Relaxed point defects in ZnAlAsS (R3m)

Each is one defect in a periodic cell, named by the atoms that it adds and removes. Nearby atoms may have rearranged, and its site needn't be the most stable one. Unless it was free, the lattice is the bulk crystal's, which may come from another functional.

Hf in place of one Al atom (Al11As12HfS12Zn12, charge +1), loosely relaxed in r2SCAN:
48
Lattice="-7.8647 2.2703 -6.3558 -1.9662 -7.9462 -6.3558 -9.8309 1.1352 6.3558" pbc="T T T"
Zn -9.84 -5.681 -12.628
Al -9.829 -3.406 -9.594
As -11.799 -4.541 -8.804
As -7.849 -4.533 -8.813
Zn -11.87 -4.493 -6.409
Zn -7.783 -4.501 -6.42
Zn -9.82 -1.137 -6.353
Zn -15.732 -4.535 -6.285
Zn -13.748 -1.134 -6.347
S -9.832 -5.687 -5.749
S -13.768 -5.679 -5.532
S -5.898 -5.676 -5.549
S -15.717 -2.264 -5.534
S -11.787 -2.273 -5.535
S -7.858 -2.278 -5.548
S -9.838 1.125 -5.53
Hf -9.864 -5.699 -3.335
Al -5.868 -5.644 -3.256
Al -7.822 -2.266 -3.254
Al -13.814 -5.663 -3.231
Al -15.71 -2.263 -3.232
Al -11.812 -2.25 -3.234
Al -3.923 -2.268 -3.236
Al -13.752 1.11 -3.234
Al -9.84 1.127 -3.229
Al -5.895 1.136 -3.239
As -7.862 -0.005 -2.451
As -7.791 -6.825 -2.362
As -13.751 -3.405 -2.41
As -5.879 -3.396 -2.406
As -1.976 -3.422 -2.407
As -9.807 -3.34 -2.363
As -15.72 0.004 -2.41
As -11.791 0.002 -2.398
As -3.95 -0.005 -2.407
Zn -7.857 -0.104 -0.056
Zn -13.762 -3.395 0.003
Zn -15.717 -0.001 0.005
Zn -11.806 -0.009 0.012
Zn -3.922 -0.003 0.002
Zn -9.83 -3.418 0.071
S -11.802 -4.542 0.813
S -13.763 -1.137 0.819
S -9.835 -1.141 0.826
S -5.891 -1.138 0.82
S -15.731 2.265 0.812
Al -9.842 -1.19 3.126
As -9.929 1.077 4.005

Hf in place of one Al atom (Al11As12HfS12Zn12, charge -1), relaxed in r2SCAN:
48
Lattice="-7.8647 2.2703 -6.3558 -1.9662 -7.9462 -6.3558 -9.8309 1.1352 6.3558" pbc="T T T"
Zn -9.883 -5.667 -12.61
Al -9.912 -3.479 -9.49
As -7.816 -4.527 -8.843
As -11.818 -4.562 -8.465
Zn -15.867 -4.564 -6.461
Zn -7.608 -4.542 -6.446
Zn -9.812 -1.057 -6.366
S -9.46 -5.832 -5.846
Zn -11.876 -4.562 -5.597
S -15.717 -2.273 -5.586
S -7.854 -2.291 -5.589
S -11.796 -2.075 -5.591
S -5.78 -5.71 -5.49
S -9.848 1.168 -5.469
Hf -10.172 -5.503 -3.588
Al -13.638 -5.641 -3.375
Al -15.685 -2.275 -3.287
Al -11.785 -2.314 -3.323
Al -7.813 -2.266 -3.294
Al -5.861 -5.751 -3.153
Al -3.927 -2.25 -3.224
Al -5.861 1.122 -3.234
Al -13.746 1.195 -3.218
Al -9.859 1.195 -3.137
As -7.99 -6.716 -2.502
As -7.852 -0.013 -2.486
As -13.738 -3.416 -2.423
As -5.885 -3.423 -2.447
As -1.974 -3.44 -2.426
As -15.697 -0.009 -2.443
As -11.812 -0.034 -2.443
As -3.861 0.037 -2.443
As -9.775 -3.301 -2.349
Zn -7.803 -0.129 -0.093
Zn -13.717 -3.424 0.001
Zn -5.899 -3.351 -0.041
Zn -15.725 0.002 -0.023
Zn -11.874 -0.029 -0.049
Zn -3.927 -0.003 -0.031
Zn -9.82 -3.381 0.081
S -12.079 2.178 0.738
S -13.789 -1.174 0.821
S -9.837 -1.105 0.816
S -5.881 -1.149 0.824
S -15.8 2.255 0.813
S -11.779 -4.545 0.875
Al -9.835 -1.204 3.115
As -9.908 1.012 4.042

Hf in place of one Al atom (Al11As12HfS12Zn12, charge -3), relaxed in r2SCAN:
48
Lattice="-7.8647 2.2703 -6.3558 -1.9662 -7.9462 -6.3558 -9.8309 1.1352 6.3558" pbc="T T T"
Al -9.882 -3.471 -9.481
As -7.737 -4.473 -8.889
As -11.819 -4.567 -8.513
Zn -7.399 -4.276 -6.473
Zn -15.863 -4.565 -6.416
Zn -9.851 -1.101 -6.357
S -9.34 -5.372 -6.198
Zn -11.83 -4.727 -5.731
S -15.691 -2.258 -5.643
S -11.79 -2.193 -5.557
S -5.74 -5.695 -5.513
S -7.801 -2.126 -5.511
S -9.847 1.124 -5.431
Hf -9.925 -5.727 -3.972
Al -15.64 -2.226 -3.351
Al -13.727 -5.715 -3.308
Al -11.735 -2.313 -3.276
Al -13.762 1.202 -3.278
Al -5.845 -5.738 -3.177
Al -3.939 -2.279 -3.211
Al -7.886 -2.195 -3.174
Al -9.813 1.139 -3.087
Al -5.977 1.117 -3.13
As -7.938 -6.742 -2.475
As -9.8 -3.505 -2.467
As -13.725 -3.426 -2.465
As -5.912 -3.418 -2.452
As -15.722 0.034 -2.468
As -1.953 -3.426 -2.418
As -11.833 -0.027 -2.445
As -3.94 0.015 -2.42
As -7.892 -0.009 -2.153
Zn -9.906 -3.519 -0.051
Zn -13.671 -3.435 -0.029
Zn -5.818 -3.367 -0.047
Zn -11.917 -0.076 -0.046
Zn -3.911 -0.038 -0.003
Zn -0.09 -0.046 0
Zn -15.712 0.089 -0.033
Zn -8.037 0.067 0.64
S -10.095 -1.347 0.787
S -13.841 -1.183 0.827
S -5.82 -1.178 0.798
S -12.109 2.141 0.785
S -11.818 -4.631 0.883
S -15.821 2.293 0.877
Al -9.841 -1.092 3.049
As -9.859 1.115 3.961

Hf in place of one Al atom (Al11As12HfS12Zn12, charge -2, atomic moments summing to 0.5 μB), loosely relaxed in r2SCAN:
48
Lattice="-7.8647 2.2703 -6.3558 -1.9662 -7.9462 -6.3558 -9.8309 1.1352 6.3558" pbc="T T T"
Zn -9.927 -5.665 -12.627
Al -9.901 -3.466 -9.484
As -7.791 -4.51 -8.862
As -11.806 -4.563 -8.477
Zn -7.542 -4.486 -6.458
Zn -15.888 -4.537 -6.444
Zn -9.835 -1.087 -6.363
S -9.42 -5.774 -6.06
Zn -11.882 -4.61 -5.612
S -15.727 -2.251 -5.597
S -7.847 -2.271 -5.573
S -11.806 -2.109 -5.564
S -5.757 -5.709 -5.494
S -9.866 1.138 -5.445
Hf -10.047 -5.616 -3.785
Al -13.64 -5.653 -3.343
Al -11.757 -2.328 -3.288
Al -7.871 -2.298 -3.262
Al -15.674 -2.246 -3.302
Al -5.839 -5.748 -3.155
Al -3.934 -2.251 -3.212
Al -5.896 1.116 -3.214
Al -13.748 1.192 -3.219
Al -9.853 1.177 -3.117
As -7.949 -6.729 -2.494
As -13.741 -3.407 -2.432
As -9.804 -3.435 -2.375
As -5.893 -3.422 -2.448
As -1.961 -3.423 -2.425
As -15.709 0.015 -2.437
As -11.816 -0.041 -2.43
As -7.868 -0.048 -2.431
As -3.884 0.039 -2.439
Zn -13.697 -3.421 -0.005
Zn -9.867 -3.359 0.041
Zn -5.893 -3.375 -0.039
Zn -7.833 -0.116 0.007
Zn -15.725 0.021 -0.01
Zn -11.871 -0.023 -0.033
Zn -3.921 -0.014 -0.027
S -13.793 -1.17 0.83
S -5.866 -1.166 0.826
S -9.87 -1.101 0.842
S -12.117 2.183 0.764
S -15.82 2.271 0.828
S -11.794 -4.552 0.893
Al -9.832 -1.102 3.15
As -9.872 1.104 4.05

Hf in place of one Al atom (Al11As12HfS12Zn12, atomic moments summing to 0.5 μB), loosely relaxed in r2SCAN:
48
Lattice="-7.8647 2.2703 -6.3558 -1.9662 -7.9462 -6.3558 -9.8309 1.1352 6.3558" pbc="T T T"
Al -9.835 -3.415 -9.587
As -11.802 -4.545 -8.802
As -7.832 -4.517 -8.821
Zn -11.875 -4.506 -6.396
Zn -7.765 -4.496 -6.427
Zn -9.829 -1.135 -6.354
Zn -15.71 -4.565 -6.285
Zn -3.925 -4.536 -6.343
Zn -13.747 -1.129 -6.344
Zn -7.878 2.26 -6.311
S -9.814 -5.67 -5.837
S -13.753 -5.689 -5.5
S -5.893 -5.673 -5.535
S -15.71 -2.269 -5.533
S -11.791 -2.275 -5.525
S -7.856 -2.272 -5.542
S -9.843 1.132 -5.532
Hf -9.839 -5.633 -3.417
Al -13.778 -5.691 -3.185
Al -5.885 -5.655 -3.227
Al -15.688 -2.255 -3.234
Al -11.798 -2.268 -3.214
Al -3.925 -2.266 -3.23
Al -7.818 -2.246 -3.237
Al -9.853 1.125 -3.226
Al -5.902 1.147 -3.236
Al -13.768 1.151 -3.212
As -13.746 -3.412 -2.401
As -5.873 -3.391 -2.405
As -1.984 -3.429 -2.408
As -15.717 0.005 -2.404
As -11.81 0.003 -2.404
As -7.864 0.014 -2.448
As -3.962 -0.002 -2.412
As -7.809 -6.809 -2.343
As -9.79 -3.295 -2.337
Zn -7.873 -0.097 -0.047
Zn -15.715 0.003 0.01
Zn -11.797 -0.003 0.007
Zn -3.936 -0.001 -0.003
Zn -9.832 -3.406 0.08
S -11.798 -4.549 0.822
S -13.757 -1.138 0.822
S -5.901 -1.133 0.83
S -15.74 2.268 0.818
S -9.835 -1.132 0.853
Al -9.844 -1.164 3.168
As -9.888 1.086 3.989

Hf in place of one Al atom (Al11As12HfS12Zn12, charge +1), relaxed in HSE06:
48
Lattice="-7.8647 2.2703 -6.3558 -1.9662 -7.9462 -6.3558 -9.8309 1.1352 6.3558" pbc="T T T"
Zn -9.839 -5.681 -12.624
Al -9.828 -3.408 -9.594
As -11.799 -4.544 -8.807
As -7.848 -4.535 -8.816
Zn -11.876 -4.489 -6.403
Zn -7.778 -4.497 -6.415
Zn -9.82 -1.133 -6.35
Zn -15.73 -4.536 -6.28
Zn -13.749 -1.131 -6.343
S -9.833 -5.681 -5.741
S -13.766 -5.684 -5.529
S -5.895 -5.676 -5.546
S -15.717 -2.266 -5.533
S -11.789 -2.268 -5.53
S -7.859 -2.275 -5.547
S -9.838 1.126 -5.528
Hf -9.87 -5.702 -3.346
Al -5.872 -5.646 -3.258
Al -7.823 -2.268 -3.258
Al -13.811 -5.662 -3.236
Al -15.711 -2.263 -3.236
Al -11.806 -2.259 -3.235
Al -3.923 -2.269 -3.239
Al -13.755 1.117 -3.236
Al -9.845 1.123 -3.233
Al -5.897 1.133 -3.239
As -7.865 -0.006 -2.451
As -7.801 -6.818 -2.367
As -13.751 -3.404 -2.414
As -9.802 -3.353 -2.366
As -5.88 -3.398 -2.41
As -1.974 -3.422 -2.413
As -15.719 0.005 -2.414
As -11.798 -0.004 -2.41
As -3.947 -0.005 -2.414
Zn -13.757 -3.395 0.009
Zn -7.857 -0.103 -0.048
Zn -15.716 -0.001 0.01
Zn -11.805 -0.009 0.01
Zn -3.921 -0.001 0.005
Zn -9.827 -3.415 0.076
S -11.801 -4.542 0.82
S -13.763 -1.136 0.821
S -9.836 -1.14 0.827
S -5.89 -1.135 0.826
S -15.731 2.266 0.819
Al -9.84 -1.188 3.121
As -9.925 1.078 4

Hf in place of one Al atom (Al11As12HfS12Zn12, atomic moments summing to 0.5 μB), relaxed in HSE06:
48
Lattice="-7.8647 2.2703 -6.3558 -1.9662 -7.9462 -6.3558 -9.8309 1.1352 6.3558" pbc="T T T"
Al -9.832 -3.424 -9.595
As -11.795 -4.555 -8.806
As -7.83 -4.524 -8.829
Zn -11.877 -4.508 -6.394
Zn -7.773 -4.498 -6.425
Zn -9.828 -1.142 -6.355
Zn -15.717 -4.552 -6.291
Zn -3.923 -4.536 -6.342
Zn -13.746 -1.131 -6.341
Zn -5.887 -1.135 -6.341
Zn -7.878 2.26 -6.315
S -9.818 -5.675 -5.826
S -13.762 -5.691 -5.503
S -5.895 -5.676 -5.539
S -15.713 -2.266 -5.532
S -11.792 -2.278 -5.519
S -7.86 -2.277 -5.539
S -9.845 1.123 -5.531
Hf -9.83 -5.669 -3.424
Al -13.785 -5.691 -3.194
Al -5.875 -5.662 -3.237
Al -15.69 -2.252 -3.238
Al -11.791 -2.29 -3.214
Al -7.833 -2.262 -3.238
Al -3.93 -2.273 -3.233
Al -13.774 1.147 -3.214
Al -9.86 1.114 -3.232
Al -5.911 1.138 -3.241
As -7.872 0.003 -2.451
As -7.799 -6.81 -2.355
As -13.751 -3.415 -2.407
As -5.879 -3.4 -2.412
As -1.984 -3.436 -2.42
As -15.726 0.009 -2.407
As -11.818 -0.015 -2.418
As -3.965 -0.006 -2.421
As -9.792 -3.343 -2.35
Zn -7.871 -0.095 -0.04
Zn -11.796 -0.003 0.005
Zn -3.932 -0.004 0
Zn -9.83 -3.395 0.071
S -11.8 -4.552 0.822
S -13.76 -1.136 0.826
S -5.898 -1.135 0.836
S -15.738 2.269 0.821
S -9.84 -1.132 0.854
Al -9.85 -1.153 3.162
As -9.887 1.098 3.979

Hf in place of one Al atom (Al11As12HfS12Zn12, charge -1), loosely relaxed in HSE06:
48
Lattice="-7.8647 2.2703 -6.3558 -1.9662 -7.9462 -6.3558 -9.8309 1.1352 6.3558" pbc="T T T"
Zn -9.879 -5.67 -12.602
Al -9.92 -3.477 -9.491
As -7.822 -4.522 -8.852
As -11.819 -4.565 -8.461
Zn -15.87 -4.558 -6.453
Zn -7.603 -4.541 -6.449
Zn -9.811 -1.062 -6.367
S -9.465 -5.823 -5.85
Zn -11.882 -4.558 -5.598
S -15.718 -2.274 -5.588
S -7.857 -2.296 -5.595
S -11.791 -2.078 -5.585
S -5.777 -5.715 -5.491
S -9.851 1.164 -5.473
Hf -10.159 -5.509 -3.6
Al -13.65 -5.648 -3.373
Al -15.686 -2.273 -3.295
Al -11.783 -2.307 -3.321
Al -7.809 -2.26 -3.304
Al -5.852 -5.749 -3.16
Al -3.93 -2.248 -3.226
Al -5.86 1.121 -3.228
Al -13.749 1.193 -3.214
Al -9.859 1.201 -3.148
As -7.983 -6.712 -2.502
As -7.856 -0.009 -2.486
As -13.736 -3.418 -2.428
As -5.886 -3.422 -2.446
As -1.975 -3.436 -2.433
As -9.769 -3.297 -2.35
As -15.702 -0.009 -2.44
As -11.807 -0.031 -2.449
As -3.858 0.037 -2.445
Zn -7.801 -0.129 -0.085
Zn -13.713 -3.425 0.007
Zn -5.897 -3.358 -0.032
Zn -15.724 -0.004 -0.012
Zn -11.87 -0.022 -0.047
Zn -3.93 -0.005 -0.027
Zn -9.823 -3.387 0.087
S -12.077 2.185 0.739
S -13.785 -1.172 0.825
S -5.881 -1.152 0.835
S -9.841 -1.106 0.807
S -15.799 2.251 0.826
S -11.781 -4.547 0.885
Al -9.838 -1.208 3.102
As -9.914 1.009 4.04

Hf in place of one Al atom (Al11As12HfS12Zn12, charge -3), loosely relaxed in HSE06:
48
Lattice="-7.8647 2.2703 -6.3558 -1.9662 -7.9462 -6.3558 -9.8309 1.1352 6.3558" pbc="T T T"
Al -9.89 -3.466 -9.474
As -7.747 -4.477 -8.886
As -11.819 -4.573 -8.503
Zn -7.392 -4.275 -6.465
Zn -15.867 -4.559 -6.407
Zn -9.848 -1.108 -6.352
S -9.341 -5.378 -6.206
Zn -11.839 -4.734 -5.724
S -15.695 -2.257 -5.641
S -11.795 -2.198 -5.563
S -5.731 -5.699 -5.511
S -7.795 -2.122 -5.51
S -9.845 1.12 -5.436
Hf -9.876 -5.704 -3.978
Al -15.646 -2.227 -3.355
Al -13.728 -5.716 -3.316
Al -11.742 -2.313 -3.286
Al -13.768 1.195 -3.289
Al -5.837 -5.734 -3.181
Al -3.936 -2.278 -3.219
Al -7.882 -2.187 -3.179
Al -9.817 1.139 -3.096
Al -5.976 1.109 -3.119
As -7.927 -6.749 -2.471
As -9.8 -3.497 -2.467
As -13.728 -3.428 -2.469
As -5.909 -3.413 -2.457
As -15.728 0.034 -2.47
As -1.952 -3.418 -2.419
As -11.835 -0.027 -2.449
As -3.932 0.011 -2.421
As -7.899 -0.003 -2.143
Zn -9.906 -3.522 -0.046
Zn -13.663 -3.438 -0.024
Zn -5.824 -3.369 -0.046
Zn -11.92 -0.077 -0.044
Zn -0.089 -0.051 -0.005
Zn -3.912 -0.038 0.002
Zn -15.709 0.102 -0.026
Zn -8.045 0.058 0.646
S -10.103 -1.351 0.786
S -13.85 -1.186 0.826
S -5.827 -1.177 0.791
S -12.118 2.136 0.783
S -11.816 -4.641 0.895
S -15.826 2.303 0.895
Al -9.844 -1.09 3.042
As -9.845 1.125 3.942

Hf in place of one Al atom (Al11As12HfS12Zn12, charge -2, atomic moments summing to 0.5 μB), loosely relaxed in HSE06:
48
Lattice="-7.8647 2.2703 -6.3558 -1.9662 -7.9462 -6.3558 -9.8309 1.1352 6.3558" pbc="T T T"
Zn -9.927 -5.662 -12.628
Al -9.909 -3.465 -9.481
As -7.798 -4.509 -8.867
As -11.806 -4.568 -8.465
Zn -7.537 -4.482 -6.457
Zn -15.892 -4.539 -6.431
Zn -9.83 -1.086 -6.362
S -9.421 -5.772 -6.074
Zn -11.888 -4.604 -5.613
S -15.726 -2.253 -5.601
S -7.844 -2.27 -5.576
S -11.804 -2.104 -5.564
S -5.753 -5.712 -5.495
S -9.867 1.139 -5.449
Hf -10.013 -5.624 -3.804
Al -13.664 -5.66 -3.337
Al -11.757 -2.321 -3.292
Al -7.871 -2.301 -3.27
Al -15.676 -2.247 -3.309
Al -5.828 -5.746 -3.161
Al -3.934 -2.254 -3.217
Al -5.897 1.111 -3.204
Al -13.753 1.185 -3.214
Al -9.854 1.182 -3.126
As -7.938 -6.732 -2.486
As -13.74 -3.408 -2.438
As -9.805 -3.441 -2.381
As -5.892 -3.421 -2.449
As -1.962 -3.42 -2.429
As -15.719 0.014 -2.437
As -11.811 -0.039 -2.43
As -7.874 -0.049 -2.44
As -3.884 0.031 -2.434
Zn -13.692 -3.423 -0.002
Zn -9.866 -3.362 0.043
Zn -5.892 -3.372 -0.033
Zn -7.83 -0.119 0.001
Zn -15.723 0.026 -0.003
Zn -11.868 -0.018 -0.026
Zn -3.927 -0.015 -0.017
S -13.795 -1.168 0.832
S -5.871 -1.164 0.839
S -9.866 -1.1 0.834
S -12.116 2.185 0.771
S -15.83 2.273 0.846
S -11.791 -4.551 0.904
Al -9.837 -1.101 3.139
As -9.87 1.113 4.037
